Relaxed structures: P4/nmm LaSF(001) on Fm-3m MgO(100)

1 cell of LaSF(001) on 2 of MgO(100), with [010] along [001]; the film is strained by +3.6% and +3.6% in the plane and −4.0% along its normal. The learned potential PET-MAD placed the film on the substrate, for up to three pairs of terminations. DFT then relaxed up to 6 Å on each side of the interface, with the rest of the substrate held and the rest of the film rigid, and the same atoms of each slab alone.

The interface (6 F, 6 La, 18 Mg, 18 O and 6 S atoms), relaxed in r2SCAN+rVV10:
54
Lattice="2.9591 2.9591 0 -2.9591 2.9591 0 0 0 51.2" pbc="T T F"
O 1.477 1.479 6.746
O 1.477 4.438 6.746
Mg -0.003 2.959 6.762
Mg 2.956 2.959 6.762
Mg 1.477 1.479 8.85
Mg 1.477 4.439 8.85
O -0.003 2.958 8.869
O 2.956 2.959 8.869
Mg -0.002 2.959 10.944
Mg 2.957 2.959 10.944
O 1.478 1.479 10.962
O 1.478 4.438 10.962
O 0 0 13.044
Mg -1.48 1.48 13.044
Mg 1.48 1.48 13.044
O 0 2.959 13.044
Mg 0 0 15.137
O -1.48 1.48 15.137
O 1.48 1.48 15.137
Mg 0 2.959 15.137
O 0 0 17.229
Mg -1.48 1.48 17.229
Mg 1.48 1.48 17.229
O 0 2.959 17.229
Mg 0 0.001 19.324
O -1.48 1.48 19.331
Mg 0.001 2.958 19.334
O -1.479 4.438 19.33
O -0.002 0.002 21.418
Mg -1.481 1.482 21.434
O 0.004 2.956 21.438
Mg -1.476 4.436 21.434
Mg -0.006 0.006 23.446
O -1.469 4.428 23.542
O -1.488 1.49 23.576
Mg 0.01 2.951 23.615
S 0.347 2.641 26.472
La -2.543 2.575 27.261
F -1.086 1.117 28.779
F -1.103 4.095 28.781
La 0.389 2.602 30.284
S -2.566 2.599 31.052
S 0.394 2.599 33.144
La -2.567 2.6 33.906
F -1.088 1.121 35.426
F -1.087 4.078 35.424
La 0.394 2.601 36.943
S -2.566 2.599 37.706
S 0.394 2.599 39.798
La -2.566 2.598 40.559
F -1.087 1.115 42.091
F -1.084 4.075 42.09
La 0.394 2.594 43.626
S -2.568 2.602 44.462

The strained slab of P4/nmm LaSF(001) alone (6 F, 6 La and 6 S atoms), relaxed in r2SCAN+rVV10:
18
Lattice="2.9591 2.9591 0 -2.9591 2.9591 0 0 0 32" pbc="T T F"
S 0.404 2.599 6.997
La -2.555 2.598 7.83
F -1.075 1.119 9.346
F -1.076 4.078 9.346
La 0.404 2.598 10.851
S -2.556 2.598 11.624
S 0.404 2.598 13.716
La -2.556 2.598 14.478
F -1.077 1.12 15.999
F -1.077 4.076 15.996
La 0.405 2.6 17.516
S -2.556 2.598 18.278
S 0.404 2.598 20.37
La -2.556 2.596 21.132
F -1.076 1.114 22.663
F -1.073 4.074 22.663
La 0.405 2.592 24.199
S -2.558 2.601 25.034
